Relaxed structures: P-3m1 Sb2Te(0001) on P42/mnm FeGa3(111)

4 cells of Sb2Te(0001) on 1 of FeGa3(111), with [2-1-10] along [1-10]; the film is strained by +4.3% and +1.1% in the plane and −3.9% along its normal. The learned potential PET-MAD placed the film on the substrate, for up to three pairs of terminations. DFT then relaxed up to 6 Å on each side of the interface, with the rest of the substrate held and the rest of the film rigid, and the same atoms of each slab alone.

The strained slab of P-3m1 Sb2Te(0001) alone (24 Sb and 12 Te atoms), relaxed in r2SCAN+rVV10:
36
Lattice="8.7224 0 0 4.3612 7.7951 0 0 0 28" pbc="T T F"
Sb 3.907 0.571 6.623
Sb 8.268 0.571 6.622
Sb 6.087 4.468 6.624
Sb 10.448 4.468 6.622
Sb 1.732 1.885 8.11
Sb 6.093 1.884 8.111
Sb 3.911 5.782 8.11
Sb 8.274 5.782 8.111
Sb 3.935 3.249 10.399
Sb 8.296 3.249 10.399
Sb 6.115 7.146 10.398
Sb 10.476 7.146 10.399
Sb 3.943 0.67 11.873
Sb 8.304 0.67 11.873
Sb 6.124 4.568 11.873
Sb 10.485 4.568 11.873
Te 1.761 1.946 14.285
Te 6.122 1.946 14.285
Te 3.942 5.843 14.285
Te 8.303 5.843 14.285
Sb 3.942 3.252 15.915
Sb 8.304 3.252 15.915
Sb 6.123 7.149 15.915
Sb 10.484 7.149 15.915
Te 3.943 0.703 17.778
Te 8.304 0.703 17.778
Te 6.124 4.601 17.778
Te 10.485 4.601 17.778
Sb 1.767 2.043 19.689
Sb 6.128 2.043 19.689
Sb 3.947 5.94 19.689
Sb 8.309 5.94 19.689
Te 3.945 3.356 21.312
Te 8.306 3.356 21.312
Te 6.125 7.253 21.312
Te 10.486 7.253 21.312

The interface (28 Fe, 84 Ga, 24 Sb and 12 Te atoms), relaxed in r2SCAN+rVV10:
148
Lattice="8.7224 0 0 4.3612 7.7951 0 0 0 56" pbc="T T F"
Ga 10.924 5.12 7.506
Ga 4.217 6.536 7.82
Ga 2.923 2.699 8.495
Ga 5.749 2.848 8.547
Fe 4.367 0.881 8.664
Ga 8.668 6.261 8.835
Ga 2.164 0.162 8.989
Ga 6.554 0.242 9.057
Ga 8.719 2.065 9.298
Fe 9.943 4.152 9.338
Fe 7.532 4.137 9.422
Fe 4.374 7.55 9.841
Ga 5.764 5.511 10.163
Ga 11.694 5.523 10.259
Ga 4.37 1.202 10.921
Ga 2.116 2.92 11.12
Ga 6.628 2.917 11.151
Ga 8.739 4.817 11.315
Ga 1.365 0.308 11.853
Ga 7.371 0.311 11.869
Fe 4.361 6.081 12.187
Ga 4.366 3.753 12.63
Fe 2.985 1.719 12.897
Fe 5.738 1.713 12.905
Ga 6.524 5.641 12.911
Ga 10.92 5.647 12.936
Ga 8.722 7.496 13.174
Fe 8.722 5.169 13.582
Ga 7.368 3.136 13.859
Ga 10.077 3.136 13.859
Ga 4.361 6.572 14.543
Ga 2.181 0.507 14.715
Ga 6.542 0.507 14.715
Ga 4.361 2.238 14.886
Ga 7.368 5.673 15.571
Ga 10.077 5.673 15.571
Fe 8.722 3.64 15.848
Ga 8.722 1.314 16.256
Ga 2.181 3.185 16.522
Ga 6.542 3.185 16.522
Fe 5.728 7.082 16.522
Fe 11.717 7.082 16.522
Ga 4.361 5.056 16.789
Fe 4.361 2.729 17.197
Ga 3.007 0.696 17.474
Ga 5.716 0.696 17.474
Ga 8.722 4.132 18.158
Ga 6.542 5.863 18.33
Ga 10.903 5.863 18.33
Ga 4.361 7.593 18.501
Ga 3.007 3.233 19.186
Ga 5.716 3.233 19.186
Fe 4.361 1.2 19.462
Ga 8.722 6.669 19.871
Ga 2.181 0.745 20.137
Ga 6.542 0.745 20.137
Fe 7.356 4.643 20.137
Fe 10.089 4.643 20.137
Ga 8.722 2.616 20.404
Fe 8.722 0.289 20.812
Ga 5.716 6.051 21.088
Ga 11.729 6.051 21.088
Ga 4.361 1.692 21.773
Ga 2.181 3.422 21.945
Ga 6.542 3.422 21.945
Ga 8.722 5.153 22.116
Ga 1.355 0.793 22.801
Ga 7.368 0.793 22.801
Fe 4.361 6.556 23.077
Ga 4.361 4.229 23.485
Fe 2.995 2.203 23.752
Fe 5.728 2.203 23.752
Ga 6.542 6.1 23.752
Ga 10.903 6.1 23.752
Ga 4.361 0.176 24.018
Fe 8.722 5.644 24.427
Ga 7.368 3.611 24.703
Ga 10.077 3.611 24.703
Ga 4.361 7.047 25.388
Ga 2.181 0.982 25.559
Ga 6.542 0.982 25.559
Ga 4.361 2.713 25.731
Ga 7.368 6.149 26.416
Ga 10.077 6.149 26.416
Fe 8.722 4.115 26.692
Ga 8.719 1.789 27.111
Ga 2.192 3.658 27.348
Ga 6.538 3.663 27.377
Fe 5.723 7.572 27.371
Fe 11.721 7.553 27.378
Ga 4.386 5.53 27.637
Fe 4.367 3.212 28.037
Ga 3.035 1.181 28.284
Ga 5.744 1.174 28.348
Ga 8.716 4.542 29.007
Ga 10.863 6.272 29.123
Ga 6.611 6.373 29.126
Ga 8.692 0.231 29.374
Ga 2.999 3.673 30.019
Ga 5.712 3.729 30.095
Fe 4.382 1.672 30.277
Ga 8.763 7.155 30.718
Ga 2.143 1.2 30.918
Fe 7.393 5.153 30.9
Fe 10.09 5.068 31.035
Ga 6.556 1.348 31.082
Ga 8.612 3.054 31.332
Ga 11.695 6.547 31.747
Fe 8.709 0.642 31.791
Ga 5.655 6.336 31.859
Ga 4.276 1.991 32.605
Ga 2.339 3.974 32.858
Sb 8.456 5.442 33.135
Sb 1.725 1.228 33.732
Sb 7.459 0.671 34.143
Sb 4.912 4.383 34.197
Sb 4.619 0.187 34.593
Sb 7.456 3.388 35.332
Sb 2.441 3.732 35.605
Sb 5.065 7.016 35.728
Sb 5.188 1.921 37.678
Sb 9.52 1.857 37.71
Sb 7.35 5.793 37.718
Sb 11.706 5.8 37.716
Sb 2.959 0.587 39.208
Sb 7.32 0.587 39.208
Sb 5.139 4.485 39.208
Sb 9.501 4.485 39.208
Te 2.957 3.21 41.62
Te 7.319 3.21 41.62
Te 5.138 7.107 41.62
Te 9.499 7.107 41.62
Sb 5.139 1.904 43.251
Sb 9.5 1.904 43.251
Sb 7.319 5.801 43.251
Sb 11.681 5.801 43.251
Te 2.959 0.555 45.113
Te 7.32 0.555 45.113
Te 5.14 4.452 45.113
Te 9.501 4.452 45.113
Sb 2.963 3.112 47.024
Sb 7.324 3.112 47.024
Sb 5.144 7.01 47.024
Sb 9.505 7.01 47.024
Te 5.141 1.799 48.647
Te 9.502 1.799 48.647
Te 7.321 5.697 48.647
Te 11.683 5.697 48.647

The interface (28 Fe, 84 Ga, 24 Sb and 12 Te atoms), relaxed in r2SCAN+rVV10:
148
Lattice="8.7224 0 0 4.3612 7.7951 0 0 0 56" pbc="T T F"
Ga 10.924 5.12 7.234
Ga 4.217 6.536 7.547
Ga 2.923 2.699 8.222
Ga 5.749 2.848 8.275
Fe 4.367 0.881 8.391
Ga 8.668 6.261 8.562
Ga 2.164 0.162 8.716
Ga 6.554 0.242 8.784
Ga 8.719 2.065 9.025
Fe 7.532 4.137 9.149
Fe 9.943 4.152 9.066
Fe 4.374 7.55 9.569
Ga 5.764 5.511 9.891
Ga 11.694 5.523 9.986
Ga 4.37 1.202 10.648
Ga 2.116 2.92 10.847
Ga 6.628 2.917 10.878
Ga 8.739 4.817 11.042
Ga 1.365 0.308 11.58
Ga 7.371 0.311 11.596
Fe 4.361 6.081 11.914
Ga 4.366 3.753 12.357
Fe 2.985 1.719 12.624
Fe 5.738 1.713 12.632
Ga 6.524 5.641 12.639
Ga 10.92 5.647 12.663
Ga 8.722 7.496 12.901
Fe 8.722 5.169 13.31
Ga 7.368 3.136 13.586
Ga 10.077 3.136 13.586
Ga 4.361 6.572 14.271
Ga 2.181 0.507 14.442
Ga 6.542 0.507 14.442
Ga 4.361 2.238 14.614
Ga 7.368 5.673 15.298
Ga 10.077 5.673 15.298
Fe 8.722 3.64 15.575
Ga 8.722 1.314 15.983
Ga 2.181 3.185 16.25
Ga 6.542 3.185 16.25
Fe 5.728 7.082 16.25
Fe 11.717 7.082 16.25
Ga 4.361 5.056 16.516
Fe 4.361 2.729 16.924
Ga 3.007 0.696 17.201
Ga 5.716 0.696 17.201
Ga 8.722 4.132 17.886
Ga 6.542 5.863 18.057
Ga 10.903 5.863 18.057
Ga 4.361 7.593 18.229
Ga 3.007 3.233 18.913
Ga 5.716 3.233 18.913
Fe 4.361 1.2 19.19
Ga 8.722 6.669 19.598
Ga 2.181 0.745 19.864
Ga 6.542 0.745 19.864
Fe 7.356 4.643 19.864
Fe 10.089 4.643 19.864
Ga 8.722 2.616 20.131
Fe 8.722 0.289 20.539
Ga 5.716 6.051 20.816
Ga 11.729 6.051 20.816
Ga 4.361 1.692 21.5
Ga 2.181 3.422 21.672
Ga 6.542 3.422 21.672
Ga 8.722 5.153 21.843
Ga 1.355 0.793 22.528
Ga 7.368 0.793 22.528
Fe 4.361 6.556 22.804
Ga 4.361 4.229 23.213
Fe 2.995 2.203 23.479
Fe 5.728 2.203 23.479
Ga 6.542 6.1 23.479
Ga 10.903 6.1 23.479
Ga 4.361 0.176 23.746
Fe 8.722 5.644 24.154
Ga 7.368 3.611 24.43
Ga 10.077 3.611 24.43
Ga 4.361 7.047 25.115
Ga 2.181 0.982 25.287
Ga 6.542 0.982 25.287
Ga 4.361 2.713 25.458
Ga 7.368 6.149 26.143
Ga 10.077 6.149 26.143
Fe 8.722 4.115 26.419
Ga 8.719 1.789 26.822
Ga 2.194 3.659 27.074
Ga 6.537 3.652 27.112
Fe 5.729 7.573 27.09
Fe 11.711 7.56 27.106
Ga 4.374 5.537 27.375
Fe 4.364 3.21 27.786
Ga 3.017 1.197 28.047
Ga 5.746 1.188 28.129
Ga 8.743 4.544 28.725
Ga 6.62 6.337 28.809
Ga 10.879 6.314 28.879
Ga 8.699 0.27 29.071
Ga 2.991 3.731 29.749
Ga 5.719 3.707 29.855
Fe 4.357 1.7 30.08
Ga 8.756 7.18 30.387
Fe 7.403 5.128 30.598
Ga 2.126 1.216 30.685
Fe 10.079 5.134 30.765
Ga 6.526 1.365 31.003
Ga 8.652 3.036 30.997
Fe 8.746 0.654 31.401
Ga 5.657 6.414 31.452
Ga 11.647 6.65 31.542
Ga 4.094 2.099 32.344
Ga 2.355 3.9 32.548
Te 8.467 5.535 32.792
Te 0.819 0.999 33.802
Te 4.547 5.114 33.902
Te 5.557 0.967 34.275
Sb 9.1 3.569 34.989
Sb 6.173 3.387 35.778
Sb 12.376 7.204 35.793
Sb 7.879 7.458 36.112
Te 3.368 2.022 37.663
Te 5.631 5.989 37.736
Te 9.839 5.966 37.661
Te 7.827 1.889 37.788
Sb 1.229 0.663 39.627
Sb 5.59 0.663 39.627
Sb 3.41 4.561 39.627
Sb 7.771 4.561 39.627
Te 5.591 3.256 41.258
Te 9.952 3.256 41.258
Te 7.772 7.154 41.258
Te 12.133 7.154 41.258
Sb 3.409 1.982 43.67
Sb 7.771 1.982 43.67
Sb 5.59 5.88 43.67
Sb 9.951 5.88 43.67
Sb 1.229 0.664 45.123
Sb 5.59 0.664 45.123
Sb 3.41 4.562 45.123
Sb 7.771 4.562 45.123
Sb 5.596 3.223 47.389
Sb 9.957 3.223 47.389
Sb 7.777 7.121 47.389
Sb 12.138 7.121 47.389
Sb 3.416 1.908 48.855
Sb 7.777 1.908 48.855
Sb 5.596 5.805 48.855
Sb 9.957 5.805 48.855

The strained slab of P-3m1 Sb2Te(0001) alone (24 Sb and 12 Te atoms), relaxed in r2SCAN+rVV10:
36
Lattice="8.7224 0 0 4.3612 7.7951 0 0 0 28" pbc="T T F"
Te 1.291 0.812 6.645
Te 5.652 0.813 6.648
Te 3.471 4.71 6.645
Te 7.833 4.71 6.646
Sb 5.621 3.38 8.263
Sb 9.983 3.378 8.262
Sb 7.801 7.275 8.264
Sb 12.163 7.275 8.263
Te 3.47 2.056 10.181
Te 7.832 2.056 10.181
Te 5.651 5.954 10.182
Te 10.012 5.954 10.181
Sb 1.268 0.696 12.085
Sb 5.629 0.696 12.085
Sb 3.448 4.594 12.085
Sb 7.809 4.594 12.085
Te 5.63 3.289 13.716
Te 9.991 3.289 13.716
Te 7.81 7.187 13.716
Te 12.171 7.187 13.716
Sb 3.448 2.015 16.127
Sb 7.809 2.015 16.127
Sb 5.628 5.913 16.127
Sb 9.99 5.913 16.127
Sb 1.268 0.697 17.58
Sb 5.629 0.697 17.58
Sb 3.448 4.595 17.58
Sb 7.809 4.595 17.58
Sb 5.634 3.256 19.847
Sb 9.995 3.256 19.847
Sb 7.815 7.154 19.847
Sb 12.176 7.154 19.847
Sb 3.454 1.941 21.312
Sb 7.815 1.941 21.312
Sb 5.635 5.838 21.312
Sb 9.996 5.838 21.312
